Relaxed structures from a DFT study of the etch step *Pt + *O → PtO(g) (the Pt is an adatom, and takes O from the terrace) on Pt(111) with 0.9 O per nm² on its terrace

They can include metastable forms and reference structures, such as a clean host or a free molecule. Learned potentials proposed many of the starting structures, and made any amorphous part.

A slab (1 O and 65 Pt atoms), relaxed in r2SCAN+rVV10 with the first 32 atoms held:
66
Lattice="11.1024 0 0 -5.5512 9.615 0 0 0 22.5" pbc="T T F"
Pt 0 1.603 6
Pt 2.776 1.603 6
Pt 5.551 1.603 6
Pt 8.327 1.603 6
Pt -1.388 4.006 6
Pt 1.388 4.006 6
Pt 4.163 4.006 6
Pt 6.939 4.006 6
Pt -2.776 6.41 6
Pt 0 6.41 6
Pt 2.776 6.41 6
Pt 5.551 6.41 6
Pt -4.163 8.814 6
Pt -1.388 8.814 6
Pt 1.388 8.814 6
Pt 4.163 8.814 6
Pt 1.388 0.801 8.266
Pt 4.163 0.801 8.266
Pt 6.939 0.801 8.266
Pt 9.715 0.801 8.266
Pt 0 3.205 8.266
Pt 2.776 3.205 8.266
Pt 5.551 3.205 8.266
Pt 8.327 3.205 8.266
Pt -1.388 5.609 8.266
Pt 1.388 5.609 8.266
Pt 4.163 5.609 8.266
Pt 6.939 5.609 8.266
Pt -2.776 8.012 8.266
Pt 0 8.012 8.266
Pt 2.776 8.012 8.266
Pt 5.551 8.012 8.266
Pt 2.779 0.003 10.518
Pt 5.544 0 10.521
Pt 8.327 0.007 10.504
Pt 4.171 2.402 10.527
Pt 6.917 2.384 10.547
Pt 9.708 2.402 10.502
Pt -2.772 4.81 10.494
Pt -0.003 4.793 10.509
Pt 2.772 4.804 10.518
Pt 5.555 4.794 10.514
Pt -4.161 7.207 10.499
Pt -1.385 7.241 10.541
Pt 1.393 7.212 10.516
Pt 4.157 7.213 10.521
Pt -5.548 9.612 10.5
Pt 1.406 2.389 10.555
Pt -0.048 1.58 12.802
Pt 2.677 1.641 12.826
Pt 8.358 1.605 12.811
Pt -1.419 4.002 12.809
Pt 1.293 3.994 12.805
Pt 4.239 4.028 12.77
Pt 6.991 4.029 12.803
Pt -2.787 6.384 12.802
Pt -0.002 6.381 12.792
Pt 5.568 6.423 12.795
Pt 2.788 6.473 12.804
Pt -4.195 8.789 12.779
Pt 1.411 8.82 12.777
Pt 4.174 8.832 12.804
Pt 5.661 1.644 12.859
Pt -1.391 8.7 12.85
O 4.161 0.8 13.93
Pt 2.77 4.782 14.732

A slab (1 O and 65 Pt atoms), relaxed in r2SCAN+rVV10 with the first 32 atoms held:
66
Lattice="11.1024 0 0 -5.5512 9.615 0 0 0 22.5" pbc="T T F"
Pt 0 1.603 6
Pt 2.776 1.603 6
Pt 5.551 1.603 6
Pt 8.327 1.603 6
Pt -1.388 4.006 6
Pt 1.388 4.006 6
Pt 4.163 4.006 6
Pt 6.939 4.006 6
Pt -2.776 6.41 6
Pt 0 6.41 6
Pt 2.776 6.41 6
Pt 5.551 6.41 6
Pt -4.163 8.814 6
Pt -1.388 8.814 6
Pt 1.388 8.814 6
Pt 4.163 8.814 6
Pt 1.388 0.801 8.266
Pt 4.163 0.801 8.266
Pt 6.939 0.801 8.266
Pt 9.715 0.801 8.266
Pt 0 3.205 8.266
Pt 2.776 3.205 8.266
Pt 5.551 3.205 8.266
Pt 8.327 3.205 8.266
Pt -1.388 5.609 8.266
Pt 1.388 5.609 8.266
Pt 4.163 5.609 8.266
Pt 6.939 5.609 8.266
Pt -2.776 8.012 8.266
Pt 0 8.012 8.266
Pt 2.776 8.012 8.266
Pt 5.551 8.012 8.266
Pt 0.01 0.017 10.524
Pt 8.321 0.011 10.531
Pt 1.378 2.411 10.549
Pt 4.163 2.406 10.503
Pt 6.947 2.39 10.526
Pt 9.715 2.399 10.531
Pt -2.763 4.806 10.527
Pt -0.01 4.807 10.545
Pt 2.767 4.805 10.506
Pt 5.55 4.808 10.494
Pt -1.373 7.204 10.527
Pt 1.388 7.203 10.518
Pt 4.142 7.205 10.518
Pt 6.931 7.214 10.492
Pt -2.774 9.608 10.491
Pt -0.007 9.61 10.502
Pt 2.805 1.554 12.791
Pt 5.533 1.6 12.794
Pt 1.417 3.891 12.781
Pt 4.162 3.998 12.787
Pt 6.886 4.013 12.785
Pt -2.83 6.426 12.793
Pt 5.584 6.411 12.797
Pt -0.113 6.485 12.804
Pt 2.872 6.455 12.789
Pt -4.151 8.795 12.801
Pt -1.414 8.843 12.802
Pt 1.369 8.802 12.784
Pt 4.19 8.803 12.788
Pt 0.049 1.513 12.926
Pt 8.247 1.568 12.904
Pt -1.425 4.059 12.86
O 9.711 2.401 14.035
Pt 1.381 5.608 14.663

A slab (1 O and 65 Pt atoms), relaxed in r2SCAN+rVV10 with the first 32 atoms held:
66
Lattice="11.1024 0 0 -5.5512 9.615 0 0 0 22.5" pbc="T T F"
Pt 0 1.603 6
Pt 2.776 1.603 6
Pt 5.551 1.603 6
Pt 8.327 1.603 6
Pt -1.388 4.006 6
Pt 1.388 4.006 6
Pt 4.163 4.006 6
Pt 6.939 4.006 6
Pt -2.776 6.41 6
Pt 0 6.41 6
Pt 2.776 6.41 6
Pt 5.551 6.41 6
Pt -4.163 8.814 6
Pt -1.388 8.814 6
Pt 1.388 8.814 6
Pt 4.163 8.814 6
Pt 1.388 0.801 8.266
Pt 4.163 0.801 8.266
Pt 6.939 0.801 8.266
Pt 9.715 0.801 8.266
Pt 0 3.205 8.266
Pt 2.776 3.205 8.266
Pt 5.551 3.205 8.266
Pt 8.327 3.205 8.266
Pt -1.388 5.609 8.266
Pt 1.388 5.609 8.266
Pt 4.163 5.609 8.266
Pt 6.939 5.609 8.266
Pt -2.776 8.012 8.266
Pt 0 8.012 8.266
Pt 2.776 8.012 8.266
Pt 5.551 8.012 8.266
Pt 1.371 2.418 10.509
Pt 4.145 2.409 10.505
Pt 6.93 2.404 10.499
Pt 9.707 2.399 10.499
Pt -0.014 4.835 10.549
Pt 2.755 4.816 10.522
Pt 5.535 4.811 10.512
Pt 8.315 4.807 10.502
Pt 1.371 7.209 10.545
Pt 4.138 7.21 10.523
Pt 6.934 7.215 10.496
Pt -5.55 9.614 10.487
Pt -2.76 9.596 10.532
Pt -0.01 9.611 10.519
Pt 2.746 9.603 10.539
Pt -1.368 7.199 10.559
Pt -0.045 1.564 12.805
Pt 2.74 1.597 12.796
Pt 8.311 1.64 12.801
Pt 5.531 1.653 12.771
Pt 1.353 3.848 12.771
Pt -1.441 3.967 12.789
Pt 4.134 4.016 12.802
Pt 6.906 4.002 12.799
Pt -2.857 6.39 12.781
Pt 5.571 6.409 12.803
Pt 2.897 6.485 12.79
Pt -4.208 8.811 12.808
Pt -1.519 8.9 12.834
Pt 1.469 8.892 12.832
Pt 4.201 8.859 12.797
Pt -0.097 6.321 12.901
O -0.04 8.087 13.923
Pt 1.568 5.462 14.688

A molecule (1 O and 1 Pt atoms, net moment 2 μB), relaxed in r2SCAN+rVV10:
2
pbc="F F F"
Pt 0.738 -0.431 -0.049
O -0.738 0.431 0.049

A slab (1 O and 65 Pt atoms), relaxed in r2SCAN+rVV10 with the first 32 atoms held:
66
Lattice="11.1024 0 0 -5.5512 9.615 0 0 0 22.5" pbc="T T F"
Pt 0 1.603 6
Pt 2.776 1.603 6
Pt 5.551 1.603 6
Pt 8.327 1.603 6
Pt -1.388 4.006 6
Pt 1.388 4.006 6
Pt 4.163 4.006 6
Pt 6.939 4.006 6
Pt -2.776 6.41 6
Pt 0 6.41 6
Pt 2.776 6.41 6
Pt 5.551 6.41 6
Pt -4.163 8.814 6
Pt -1.388 8.814 6
Pt 1.388 8.814 6
Pt 4.163 8.814 6
Pt 1.388 0.801 8.266
Pt 4.163 0.801 8.266
Pt 6.939 0.801 8.266
Pt 9.715 0.801 8.266
Pt 0 3.205 8.266
Pt 2.776 3.205 8.266
Pt 5.551 3.205 8.266
Pt 8.327 3.205 8.266
Pt -1.388 5.609 8.266
Pt 1.388 5.609 8.266
Pt 4.163 5.609 8.266
Pt 6.939 5.609 8.266
Pt -2.776 8.012 8.266
Pt 0 8.012 8.266
Pt 2.776 8.012 8.266
Pt 5.551 8.012 8.266
Pt 2.781 0.008 10.494
Pt 5.546 0.008 10.494
Pt 1.382 2.384 10.51
Pt 6.944 2.384 10.51
Pt 9.714 2.387 10.507
Pt -0.004 4.796 10.502
Pt 8.331 4.796 10.502
Pt -1.388 7.22 10.49
Pt 1.381 7.193 10.5
Pt 4.163 7.198 10.53
Pt 6.945 7.193 10.5
Pt 2.785 9.591 10.528
Pt 5.542 9.59 10.528
Pt 4.164 2.447 10.591
Pt 2.786 4.789 10.551
Pt 5.542 4.789 10.551
Pt 2.603 6.459 12.728
Pt 5.724 6.459 12.729
Pt 2.75 1.54 12.81
Pt 5.576 1.54 12.811
Pt -0.018 1.558 12.808
Pt 8.344 1.558 12.809
Pt -1.388 3.952 12.801
Pt 1.35 3.969 12.774
Pt 6.976 3.969 12.775
Pt -2.713 6.386 12.788
Pt -0.063 6.386 12.787
Pt -4.125 8.836 12.791
Pt -1.388 8.796 12.804
Pt 1.349 8.837 12.791
Pt 4.163 8.752 12.895
Pt 4.163 3.827 12.993
Pt 4.163 6.268 14.675
O 4.165 4.411 14.877

A slab (1 O and 65 Pt atoms), relaxed in r2SCAN+rVV10 with the first 32 atoms held:
66
Lattice="11.1024 0 0 -5.5512 9.615 0 0 0 22.5" pbc="T T F"
Pt 0 1.603 6
Pt 2.776 1.603 6
Pt 5.551 1.603 6
Pt 8.327 1.603 6
Pt -1.388 4.006 6
Pt 1.388 4.006 6
Pt 4.163 4.006 6
Pt 6.939 4.006 6
Pt -2.776 6.41 6
Pt 0 6.41 6
Pt 2.776 6.41 6
Pt 5.551 6.41 6
Pt -4.163 8.814 6
Pt -1.388 8.814 6
Pt 1.388 8.814 6
Pt 4.163 8.814 6
Pt 1.388 0.801 8.266
Pt 4.163 0.801 8.266
Pt 6.939 0.801 8.266
Pt 9.715 0.801 8.266
Pt 0 3.205 8.266
Pt 2.776 3.205 8.266
Pt 5.551 3.205 8.266
Pt 8.327 3.205 8.266
Pt -1.388 5.609 8.266
Pt 1.388 5.609 8.266
Pt 4.163 5.609 8.266
Pt 6.939 5.609 8.266
Pt -2.776 8.012 8.266
Pt 0 8.012 8.266
Pt 2.776 8.012 8.266
Pt 5.551 8.012 8.266
Pt -0.002 0.036 10.495
Pt 2.778 0.037 10.496
Pt 1.388 2.44 10.536
Pt 4.172 2.406 10.507
Pt 6.939 2.415 10.514
Pt 9.706 2.406 10.506
Pt -2.778 4.819 10.508
Pt 0.008 4.801 10.515
Pt 2.768 4.801 10.515
Pt 5.553 4.819 10.508
Pt -1.393 7.219 10.497
Pt 1.388 7.225 10.55
Pt 4.169 7.219 10.498
Pt -4.163 7.25 10.489
Pt 0.027 9.612 10.575
Pt 2.749 9.612 10.575
Pt -0.179 6.448 12.711
Pt 2.955 6.449 12.711
Pt 0.014 1.683 12.81
Pt 2.762 1.684 12.81
Pt 5.535 1.667 12.814
Pt 8.343 1.666 12.814
Pt -1.413 4.021 12.798
Pt 4.189 4.022 12.797
Pt 6.939 4.037 12.805
Pt -2.841 6.46 12.785
Pt 5.617 6.461 12.785
Pt -4.163 8.898 12.796
Pt -1.443 8.889 12.78
Pt 4.219 8.89 12.78
Pt 1.388 4.109 12.923
Pt 1.388 8.908 12.971
Pt 1.388 6.375 14.676
O 1.389 8.265 14.834

A slab (1 O and 65 Pt atoms), relaxed in r2SCAN+rVV10 with the first 32 atoms held:
66
Lattice="11.1024 0 0 -5.5512 9.615 0 0 0 22.5" pbc="T T F"
Pt 0 1.603 6
Pt 2.776 1.603 6
Pt 5.551 1.603 6
Pt 8.327 1.603 6
Pt -1.388 4.006 6
Pt 1.388 4.006 6
Pt 4.163 4.006 6
Pt 6.939 4.006 6
Pt -2.776 6.41 6
Pt 0 6.41 6
Pt 2.776 6.41 6
Pt 5.551 6.41 6
Pt -4.163 8.814 6
Pt -1.388 8.814 6
Pt 1.388 8.814 6
Pt 4.163 8.814 6
Pt 1.388 0.801 8.266
Pt 4.163 0.801 8.266
Pt 6.939 0.801 8.266
Pt 9.715 0.801 8.266
Pt 0 3.205 8.266
Pt 2.776 3.205 8.266
Pt 5.551 3.205 8.266
Pt 8.327 3.205 8.266
Pt -1.388 5.609 8.266
Pt 1.388 5.609 8.266
Pt 4.163 5.609 8.266
Pt 6.939 5.609 8.266
Pt -2.776 8.012 8.266
Pt 0 8.012 8.266
Pt 2.776 8.012 8.266
Pt 5.551 8.012 8.266
Pt 0 -0.001 10.5
Pt 5.558 0.001 10.523
Pt 8.319 0.001 10.522
Pt -1.384 2.402 10.504
Pt 1.387 2.404 10.5
Pt 4.159 2.402 10.504
Pt 6.939 2.407 10.511
Pt -0.004 4.816 10.526
Pt 2.78 4.814 10.525
Pt 5.554 4.805 10.511
Pt 8.324 4.806 10.511
Pt -4.163 7.214 10.504
Pt -1.383 7.203 10.526
Pt 1.387 7.211 10.504
Pt 4.16 7.204 10.524
Pt -2.776 9.614 10.5
Pt 0 1.601 12.793
Pt 2.773 1.6 12.793
Pt 5.541 1.621 12.797
Pt 8.335 1.621 12.797
Pt -1.399 3.99 12.797
Pt 1.387 3.973 12.783
Pt 4.175 3.988 12.797
Pt 6.939 4.006 12.801
Pt -2.794 6.407 12.797
Pt -0.036 6.387 12.83
Pt 2.815 6.383 12.821
Pt 5.57 6.407 12.797
Pt -4.164 8.813 12.793
Pt -1.417 8.828 12.782
Pt 4.19 8.828 12.781
Pt 1.386 8.864 12.813
Pt 1.404 7.235 14.75
O 1.434 7.282 16.473
